Relaxed surfaces of V3B4C3W2 (P-6m2)

Miller indices refer to the conventional cell with roughly a = 2.9 Å, c = 14.3 Å. A slab's termination, or an adsorbate's site, needn't be the most stable one. Unless it was free, the lattice is the bulk crystal's, which may come from another functional.

A (10-12) slab (20 B, 15 C, 15 V and 10 W atoms), relaxed in r2SCAN with the first 24 atoms held:
60
Lattice="2.9314 0 0 0 15.2079 0 0 0 27.4307" pbc="T T F"
B 1.466 11.801 11.439
W 1.466 7.247 11.621
C 0 5.626 11.945
V 0 1.153 12.156
B 0 11.494 12.227
V 1.466 9.817 12.531
B 1.466 14.659 12.451
C 0 8.271 12.882
W 0 3.723 13.066
B 0 14.402 13.257
C 1.466 2.134 13.401
V 1.466 12.665 13.54
B 0 10.953 13.832
W 0 6.399 14.014
C 1.466 4.779 14.338
V 1.466 0.306 14.549
B 1.466 10.646 14.62
B 0 13.812 14.844
V 0 8.969 14.924
C 1.466 7.424 15.275
W 1.466 2.876 15.459
B 1.466 13.554 15.65
C 0 1.286 15.794
V 0 11.818 15.933
B 1.466 1.135 7.649
V 0 2.735 7.595
B 0 0.719 8.293
W 0 5.337 8.385
C 1.466 3.806 8.655
V 1.466 14.309 8.851
B 0 12.671 9.035
W 0 8.03 9.32
C 1.466 6.442 9.567
B 1.466 12.215 9.632
V 1.466 1.977 9.785
B 0 0.259 10.024
V 0 10.659 10.226
C 1.466 9.105 10.422
W 1.466 4.551 10.704
B 1.466 0.014 10.848
C 0 2.963 11.028
V 0 13.515 11.157
B 1.466 10.123 16.233
W 1.466 5.562 16.385
C 0 3.955 16.702
V 0 14.686 16.99
B 0 9.805 17.061
V 1.466 8.15 17.284
B 1.466 13.015 17.426
C 0 6.622 17.626
W 0 2.061 17.84
C 1.466 0.509 17.877
B 0 12.589 18.072
V 1.466 10.961 18.242
W 0 4.715 18.763
B 0 9.399 18.832
C 1.466 3.201 18.885
B 1.466 8.936 19.438
V 0 7.27 19.581
C 1.466 5.956 19.759

A (10-13) slab (20 B, 15 C, 15 V and 10 W atoms), relaxed in r2SCAN with the first 21 atoms held:
60
Lattice="2.9314 0 0 1.4657 16.2328 0 0 0 25.4747" pbc="T T F"
W 1.466 3.885 10.891
C 2.931 2.264 10.988
B 1.466 11.694 11.207
V 2.931 9.991 11.26
C 1.466 8.411 11.379
V 2.931 0.286 11.854
B 2.931 14.793 11.895
W 1.466 6.392 12.223
C 2.931 4.742 12.304
B 1.466 10.924 12.714
V 2.931 12.66 12.678
B 1.466 14.419 12.654
W 2.931 2.694 13.133
C 1.466 1.072 13.23
B 2.931 10.503 13.449
V 1.466 8.8 13.502
C 2.931 7.22 13.621
B 1.466 13.602 14.137
V 2.931 15.328 14.096
C 1.466 3.551 14.546
W 2.931 5.201 14.465
B 1.466 0.921 7.388
V 2.931 2.503 7.588
C 2.931 7.068 7.931
W 1.466 8.546 7.86
B 2.931 0.404 7.958
B 1.466 13.322 8.212
V 2.931 14.968 8.28
C 1.466 3.518 8.662
W 2.931 5.092 8.693
B 2.931 12.775 8.729
C 2.931 9.576 9.064
V 1.466 11.133 9.104
V 1.466 1.455 9.623
B 1.466 15.951 9.612
W 2.931 7.578 10.022
C 1.466 5.898 10.097
B 2.931 12.132 10.442
V 1.466 13.851 10.439
B 2.931 15.584 10.39
V 1.466 11.458 14.915
B 2.931 13.203 14.947
B 2.931 9.741 14.965
W 1.466 1.551 15.334
C 1.466 16.17 15.421
V 2.931 7.635 15.721
B 1.466 9.305 15.74
C 1.466 6.063 15.836
V 1.466 14.15 16.391
B 2.931 12.445 16.593
W 1.466 4.011 16.707
C 2.931 2.352 16.778
V 2.931 10.276 17.078
B 1.466 11.931 17.157
B 1.466 8.641 17.431
W 2.931 0.342 17.456
C 2.931 15.195 17.457
C 2.931 5.075 17.809
V 1.466 6.429 17.856
B 2.931 8.094 17.965

A (10-11) slab (20 B, 15 C, 15 V and 10 W atoms), relaxed in r2SCAN with the first 26 atoms held:
60
Lattice="2.9314 0 0 1.4657 14.5583 0 0 0 28.7137" pbc="T T F"
V 2.931 2.09 11.799
B 2.931 12.032 11.841
W 2.931 4.775 12.274
B 1.466 0.46 12.37
B 1.466 11.859 12.669
W 2.931 7.57 12.769
C 1.466 3.262 12.866
B 2.931 0.338 13.207
V 2.931 10.255 13.245
C 1.466 6.025 13.355
C 1.466 8.788 13.844
V 2.931 13.23 13.772
V 1.466 1.647 14.299
B 1.466 11.59 14.341
W 1.466 4.332 14.774
B 2.931 0.017 14.869
B 2.931 11.416 15.169
W 1.466 7.127 15.269
C 2.931 2.819 15.365
V 1.466 9.812 15.744
B 2.931 14.454 15.707
C 2.931 5.582 15.855
C 2.931 8.345 16.344
V 1.466 12.788 16.271
V 2.931 1.205 16.798
B 2.931 11.147 16.84
B 1.466 1.272 7.572
B 2.931 1.156 8.099
V 2.931 14.076 8.868
B 1.466 12.495 9.336
V 1.466 2.475 9.377
B 2.931 0.858 9.842
W 1.466 5.199 9.868
B 2.931 12.168 10.005
C 2.931 3.721 10.325
W 1.466 7.977 10.366
B 1.466 0.75 10.688
V 1.466 10.708 10.832
C 2.931 6.459 10.872
C 2.931 9.213 11.29
V 1.466 13.67 11.31
W 2.931 3.902 17.248
B 2.931 14.114 17.419
W 2.931 6.696 17.741
B 1.466 10.985 17.714
C 1.466 2.392 17.832
V 2.931 9.39 18.209
C 1.466 5.158 18.304
B 1.466 13.953 18.322
V 2.931 12.281 18.709
C 1.466 7.937 18.793
V 1.466 0.885 19.252
B 1.466 10.874 19.536
W 1.466 3.502 19.744
C 2.931 1.916 20.03
W 1.466 6.254 20.222
B 2.931 10.511 20.21
C 2.931 4.765 20.571
V 1.466 8.892 20.619
C 2.931 7.624 21.011

A (20-25) slab (36 B, 27 C, 27 V and 18 W atoms), relaxed in r2SCAN with the first 39 atoms held:
108
Lattice="2.9314 0 0 1.4657 31.3548 0 0 0 26.4528" pbc="T T F"
B 1.466 27.204 11.712
B 1.466 14.861 11.801
W 1.466 6.824 11.944
V 2.931 25.508 11.887
V 2.931 0.708 12.013
V 2.931 13.108 11.95
W 1.466 19.392 11.956
C 2.931 5.184 12.143
B 1.466 11.379 12.11
C 1.466 23.941 12.119
C 2.931 17.781 12.168
B 2.931 30.343 12.177
B 2.931 11.012 12.873
V 1.466 9.317 13.048
B 1.466 30.025 12.961
W 2.931 3.201 13.116
W 1.466 21.988 13.105
V 2.931 28.272 13.111
V 2.931 15.871 13.173
C 1.466 1.59 13.329
C 2.931 7.75 13.279
B 1.466 14.152 13.338
C 2.931 20.347 13.304
B 1.466 26.543 13.271
B 2.931 26.176 14.034
B 2.931 13.833 14.122
V 1.466 24.481 14.209
W 2.931 5.797 14.266
V 1.466 12.08 14.271
W 2.931 18.364 14.277
V 2.931 31.035 14.334
B 2.931 10.351 14.431
C 2.931 22.913 14.44
C 1.466 4.156 14.465
C 1.466 16.754 14.489
B 1.466 29.315 14.498
B 1.466 9.985 15.194
B 2.931 28.997 15.283
V 2.931 8.289 15.369
B 1.466 1.028 7.514
V 2.931 2.626 7.586
B 2.931 0.564 8.125
W 2.931 5.162 8.574
W 1.466 23.823 8.598
B 1.466 28.615 8.609
V 2.931 30.263 8.556
C 1.466 3.615 8.725
B 1.466 16.187 8.68
V 2.931 17.779 8.759
C 2.931 22.355 8.775
B 2.931 28.107 9.162
B 2.931 15.716 9.288
V 1.466 1.706 9.709
W 2.931 7.767 9.705
V 1.466 14.073 9.731
W 2.931 20.438 9.677
C 2.931 24.938 9.723
V 1.466 26.494 9.654
C 1.466 6.172 9.842
B 2.931 12.425 9.777
C 1.466 18.866 9.759
B 1.466 31.33 9.817
B 1.466 11.929 10.345
B 2.931 31.022 10.619
W 1.466 4.202 10.824
V 2.931 10.331 10.821
W 2.931 23.013 10.824
V 1.466 29.297 10.792
C 1.466 8.776 10.868
V 1.466 16.881 10.871
B 2.931 27.585 10.917
C 2.931 2.594 11.025
B 2.931 15.147 10.984
C 1.466 21.343 11.019
W 1.466 2.216 15.393
W 2.931 20.975 15.404
V 1.466 27.24 15.417
V 1.466 14.862 15.545
C 2.931 0.615 15.594
C 1.466 6.744 15.578
C 1.466 19.348 15.596
B 2.931 25.53 15.597
B 2.931 13.154 15.844
B 1.466 25.155 16.401
V 2.931 11.039 16.494
B 1.466 12.674 16.456
C 2.931 15.827 16.504
V 2.931 23.486 16.5
W 1.466 4.765 16.593
W 1.466 17.374 16.589
C 1.466 21.94 16.723
V 1.466 30.028 16.693
C 2.931 3.117 16.779
B 1.466 9.435 16.957
B 2.931 28.347 17.005
B 2.931 8.927 17.546
W 2.931 1.161 17.597
C 2.931 5.905 17.619
V 1.466 7.258 17.57
B 1.466 27.881 17.61
C 2.931 18.435 17.718
W 1.466 19.952 17.71
V 2.931 26.224 17.66
C 2.931 31.139 17.689
B 1.466 24.626 18.141
V 1.466 22.44 18.719
B 2.931 24.119 18.705
C 2.931 21.119 18.797

A (20-23) slab (36 B, 27 C, 27 V and 18 W atoms), relaxed in r2SCAN with the first 46 atoms held:
108
Lattice="2.9314 0 0 1.4657 29.6649 0 0 0 27.9524" pbc="T T F"
V 2.931 1.617 11.846
C 1.466 17.853 11.781
B 2.931 14.911 11.875
C 2.931 8.77 11.995
W 2.931 22.154 12.048
V 1.466 13.203 12.297
B 1.466 26.436 12.31
B 2.931 29.609 12.277
W 2.931 4.252 12.546
C 1.466 20.565 12.501
B 2.931 11.52 12.725
V 2.931 24.789 12.748
C 1.466 2.695 13.008
V 1.466 16.124 13.073
B 1.466 29.418 13.102
C 1.466 23.277 13.222
W 2.931 6.996 13.275
B 1.466 11.278 13.537
B 2.931 14.451 13.504
V 2.931 27.71 13.524
C 1.466 5.407 13.728
W 1.466 18.759 13.773
V 2.931 9.631 13.975
B 1.466 26.027 13.952
C 2.931 17.201 14.234
V 1.466 0.965 14.299
B 1.466 14.259 14.329
C 1.466 8.119 14.449
W 1.466 21.502 14.501
B 1.466 28.958 14.731
V 2.931 12.551 14.75
B 2.931 25.784 14.763
W 1.466 3.6 14.999
C 2.931 19.913 14.955
B 1.466 10.869 15.179
V 1.466 24.137 15.201
C 2.931 2.043 15.461
V 2.931 15.472 15.526
B 2.931 28.766 15.555
W 1.466 6.344 15.728
C 2.931 22.625 15.675
B 2.931 10.626 15.99
B 1.466 13.799 15.958
V 1.466 27.058 15.977
C 2.931 4.755 16.182
W 2.931 18.107 16.226
B 1.466 1.171 7.564
B 2.931 1.007 8.078
V 1.466 17.333 8.396
B 2.931 15.745 8.582
V 2.931 28.972 8.704
W 1.466 19.999 8.971
B 1.466 27.355 9.026
B 1.466 15.383 9.26
C 2.931 18.494 9.356
V 1.466 2.212 9.468
W 1.466 22.756 9.69
B 2.931 26.969 9.661
B 2.931 0.559 9.789
V 2.931 13.816 9.95
C 2.931 21.194 10.061
W 1.466 4.887 10.191
B 1.466 12.193 10.257
V 1.466 25.444 10.374
C 2.931 3.374 10.511
B 1.466 0.379 10.625
V 2.931 16.761 10.641
C 2.931 23.913 10.71
W 1.466 7.621 10.934
B 2.931 11.791 10.894
B 1.466 15.067 11.024
V 1.466 28.36 11.099
C 2.931 6.062 11.291
W 2.931 19.401 11.345
B 2.931 26.697 11.469
V 1.466 10.291 11.618
V 1.466 8.995 16.382
B 2.931 25.393 16.412
C 1.466 16.563 16.667
V 2.931 0.332 16.798
C 2.931 7.501 16.86
B 2.931 13.548 16.857
W 2.931 20.861 16.931
V 1.466 11.847 17.114
B 1.466 25.144 17.264
W 2.931 2.973 17.447
C 1.466 19.281 17.371
B 2.931 28.37 17.369
C 1.466 1.429 17.598
V 2.931 23.513 17.618
B 2.931 10.376 17.816
V 1.466 14.937 17.939
B 1.466 28 18.047
C 1.466 22.015 18.082
W 2.931 5.693 18.162
V 2.931 26.391 18.349
C 1.466 4.19 18.408
B 1.466 9.956 18.462
V 2.931 8.31 18.749
W 1.466 17.503 18.667
C 2.931 15.895 18.81
C 1.466 7.016 19.047
B 1.466 24.88 19.06
W 1.466 20.214 19.368
C 2.931 18.701 19.593
B 2.931 24.466 19.702
V 1.466 22.818 19.981
C 2.931 21.52 20.265

A (10-15) slab (24 B, 18 C, 18 V and 12 W atoms), relaxed in r2SCAN with the first 24 atoms held:
72
Lattice="2.9314 0 0 1.4657 19.1474 0 0 0 25.0039" pbc="T T F"
C 2.931 1.857 11.186
B 1.466 5.671 11.171
C 2.931 17.221 11.226
B 2.931 9.624 11.281
C 1.466 13.437 11.266
V 1.466 3.421 11.44
V 2.931 7.367 11.543
W 1.466 18.845 11.534
V 1.466 11.312 11.646
W 2.931 15.036 11.552
B 2.931 5.09 11.787
B 1.466 9.083 11.932
C 1.466 0.174 13.086
B 2.931 3.988 13.072
C 1.466 15.538 13.127
B 1.466 7.941 13.182
C 2.931 11.754 13.167
V 2.931 1.738 13.341
V 1.466 5.684 13.444
W 2.931 17.162 13.434
V 2.931 9.629 13.546
W 1.466 13.353 13.453
B 1.466 3.407 13.688
B 2.931 7.4 13.833
B 1.466 9.075 7.344
C 1.466 1.496 7.495
C 2.931 5.13 7.503
B 2.931 13.076 7.456
C 1.466 16.934 7.543
V 1.466 6.542 7.701
B 2.931 8.4 7.728
W 2.931 2.95 7.774
V 2.931 10.681 7.786
W 2.931 18.356 7.797
B 1.466 12.444 7.896
V 1.466 14.669 7.903
B 2.931 7.369 9.214
C 1.466 3.479 9.327
B 1.466 11.321 9.314
C 2.931 15.094 9.371
C 1.466 18.876 9.358
V 2.931 5.084 9.528
W 1.466 1.361 9.646
V 1.466 9.052 9.622
V 2.931 12.986 9.725
W 1.466 16.714 9.658
B 1.466 6.778 9.867
B 2.931 10.763 9.994
B 1.466 2.321 15.002
C 2.931 13.859 15.038
C 1.466 17.656 15.011
B 2.931 6.23 15.073
C 1.466 10.087 15.082
V 1.466 0.085 15.229
W 2.931 11.693 15.339
W 1.466 15.493 15.313
V 2.931 4 15.354
V 1.466 7.959 15.452
B 2.931 1.718 15.656
B 1.466 5.693 15.786
C 1.466 12.217 16.908
C 2.931 15.929 16.87
C 2.931 8.478 16.957
V 1.466 17.518 17.04
B 2.931 0.644 17.103
W 1.466 10.011 17.133
W 2.931 13.81 17.119
V 1.466 2.385 17.185
V 2.931 6.342 17.209
B 1.466 4.683 17.344
B 2.931 19.079 17.48
B 2.931 3.995 17.663

A (20-21) slab (36 B, 27 C, 27 V and 18 W atoms), relaxed in r2SCAN with the first 48 atoms held:
108
Lattice="2.9314 0 0 1.4657 28.7828 0 0 0 28.1298" pbc="T T F"
V 2.931 2.562 11.717
B 1.466 12.37 11.736
C 2.931 21.121 11.662
C 2.931 23.916 11.909
W 2.931 5.278 11.958
B 1.466 15.443 12.008
W 2.931 8.106 12.208
B 2.931 26.75 12.16
B 1.466 0.988 12.428
V 2.931 10.822 12.449
C 1.466 3.822 12.679
V 2.931 13.832 12.715
C 1.466 6.617 12.926
V 2.931 16.842 12.982
B 1.466 26.649 13.001
C 1.466 9.412 13.174
W 2.931 19.557 13.222
B 2.931 0.939 13.273
B 1.466 12.247 13.424
W 2.931 22.385 13.473
B 1.466 15.267 13.692
V 2.931 25.101 13.713
C 1.466 18.101 13.943
V 2.931 28.111 13.98
V 1.466 2.338 14.246
C 1.466 20.897 14.19
B 2.931 12.146 14.265
C 1.466 23.692 14.438
W 1.466 5.054 14.487
B 2.931 15.219 14.537
W 1.466 7.882 14.737
B 1.466 26.526 14.689
B 2.931 0.764 14.956
V 1.466 10.598 14.978
C 2.931 3.598 15.207
V 1.466 13.608 15.244
C 2.931 6.393 15.455
V 1.466 16.618 15.511
B 2.931 26.425 15.529
C 2.931 9.189 15.702
B 1.466 0.716 15.802
W 1.466 19.333 15.751
B 2.931 12.023 15.953
W 1.466 22.161 16.001
B 2.931 15.043 16.221
V 1.466 24.877 16.242
C 2.931 17.878 16.472
V 1.466 27.887 16.508
B 1.466 1.381 7.577
B 2.931 1.311 8.113
B 1.466 12.617 8.531
B 1.466 15.759 8.81
V 2.931 28.527 9.021
B 2.931 12.523 9.098
V 1.466 2.737 9.271
B 2.931 15.753 9.383
W 1.466 5.489 9.526
B 1.466 26.993 9.624
W 1.466 8.307 9.774
B 2.931 1.165 9.874
V 1.466 11.036 10.027
C 2.931 4.058 10.108
V 1.466 14.058 10.14
B 2.931 26.725 10.319
C 2.931 6.834 10.413
C 2.931 9.608 10.611
V 1.466 17.054 10.562
B 1.466 1.132 10.728
W 1.466 19.78 10.789
B 2.931 12.478 10.871
B 2.931 15.484 11.137
W 1.466 22.61 11.057
V 1.466 25.342 11.274
C 2.931 18.354 11.386
V 1.466 28.336 11.489
C 2.931 20.673 16.69
V 2.931 2.098 16.774
B 1.466 11.937 16.834
C 2.931 23.47 16.936
W 2.931 4.834 16.987
W 2.931 7.663 17.236
B 1.466 14.947 17.158
B 2.931 26.316 17.271
B 1.466 0.513 17.536
V 2.931 10.389 17.468
C 1.466 3.378 17.694
V 2.931 13.32 17.705
C 1.466 6.178 17.931
V 2.931 16.489 17.986
C 1.466 8.993 18.174
B 1.466 26.25 18.2
W 2.931 19.137 18.264
B 2.931 0.422 18.463
W 2.931 21.915 18.506
B 1.466 11.991 18.658
C 1.466 17.583 18.683
V 2.931 24.562 18.706
V 2.931 27.678 18.893
C 1.466 20.476 18.982
C 1.466 23.37 19.201
V 1.466 2.003 19.251
B 2.931 11.684 19.361
W 1.466 4.65 19.509
W 1.466 7.436 19.743
C 2.931 3.092 19.943
V 1.466 10.104 19.906
C 2.931 5.98 20.223
C 2.931 8.872 20.406

A (1 1 -2 10) slab (40 B, 30 C, 30 V and 20 W atoms), relaxed in r2SCAN:
120
Lattice="5.0773 0 0 0 20.5019 0 0 0 24.1849" pbc="T T F"
B 0.815 10.05 7.322
B 4.244 10.048 7.347
C 4.315 5.901 7.528
V 4.995 7.773 7.499
V 5.051 12.099 7.528
B 4.227 14.343 7.471
B 0.779 14.384 7.475
C 4.289 1.967 7.585
C 4.263 18.537 7.567
W 0.016 3.858 7.66
V 0 16.404 7.744
W 0.013 20.371 7.652
B 1.689 8.87 8.166
B 3.37 8.901 8.218
B 1.659 13.184 8.305
B 3.358 13.203 8.335
V 2.53 11.035 8.409
V 2.637 6.698 8.459
C 1.674 0.757 8.646
W 2.53 2.784 8.567
C 1.682 4.751 8.617
V 2.426 15.298 8.581
C 1.615 17.224 8.607
W 2.504 19.264 8.563
B 0.877 7.889 9.404
C 4.248 3.8 9.536
V 0.049 5.797 9.461
B 4.224 7.933 9.466
V 5.072 10.011 9.482
B 0.843 12.17 9.497
B 4.208 12.155 9.49
C 4.243 16.249 9.544
W 0.017 1.814 9.619
V 0.009 14.215 9.616
W 5.071 18.27 9.586
C 4.243 20.295 9.569
V 2.544 4.739 10.489
B 3.399 6.839 10.491
B 1.701 6.871 10.516
V 2.535 8.968 10.493
B 1.69 11.066 10.496
B 3.385 11.092 10.526
C 1.702 15.162 10.542
W 2.541 0.748 10.607
C 1.723 2.763 10.588
V 2.523 13.191 10.57
W 2.536 17.182 10.56
C 1.717 19.224 10.592
C 4.238 1.749 11.628
V 0.005 3.704 11.578
B 0.857 5.803 11.556
B 4.241 5.819 11.579
V 0.008 7.934 11.558
B 4.232 10.039 11.57
B 0.852 10.057 11.586
V 0.014 12.14 11.615
C 4.229 14.124 11.556
W 0.006 16.14 11.569
C 4.233 18.195 11.608
W 0.01 20.219 11.632
C 1.69 0.684 12.629
V 2.553 2.668 12.57
B 1.694 4.769 12.615
B 3.391 4.751 12.599
V 2.546 6.873 12.627
B 1.702 8.989 12.606
B 3.396 9.005 12.628
V 2.543 11.104 12.606
C 1.699 13.059 12.557
W 2.549 15.091 12.553
C 1.695 17.115 12.577
W 2.544 19.17 12.616
V 5.061 1.617 13.614
C 4.262 12.045 13.597
W 0.002 14.06 13.578
C 4.255 16.086 13.593
W 5.075 18.128 13.625
C 4.241 20.148 13.643
B 0.846 3.716 13.659
B 4.229 3.742 13.689
V 5.074 5.839 13.692
B 4.24 7.936 13.669
B 0.861 7.969 13.694
V 0.005 10.069 13.696
V 2.547 0.592 14.569
C 1.709 11.008 14.649
W 2.555 12.994 14.566
C 1.704 15.014 14.616
W 2.533 17.039 14.599
C 1.705 19.06 14.641
B 3.381 2.638 14.687
B 1.669 2.653 14.695
V 2.534 4.797 14.703
B 1.685 6.875 14.719
V 2.588 9.011 14.724
B 3.416 6.918 14.781
C 4.213 14.051 15.539
C 4.221 10.057 15.568
W 5.069 12.024 15.617
W 5.042 16.045 15.622
C 4.154 18.086 15.578
V 4.965 20.012 15.604
V 0.098 8.109 15.726
B 0.82 1.605 15.85
V 5.069 3.773 15.776
B 4.198 1.624 15.88
B 0.831 5.906 15.967
B 4.227 5.938 16.019
V 2.538 18.906 16.441
W 2.555 10.949 16.525
W 2.552 14.938 16.533
C 1.751 12.841 16.6
C 1.724 16.772 16.618
B 3.318 0.424 16.709
B 1.688 0.465 16.714
V 2.512 2.708 16.656
V 2.457 7.035 16.686
C 1.777 8.906 16.657
B 1.705 4.76 16.838
B 3.353 4.758 16.863
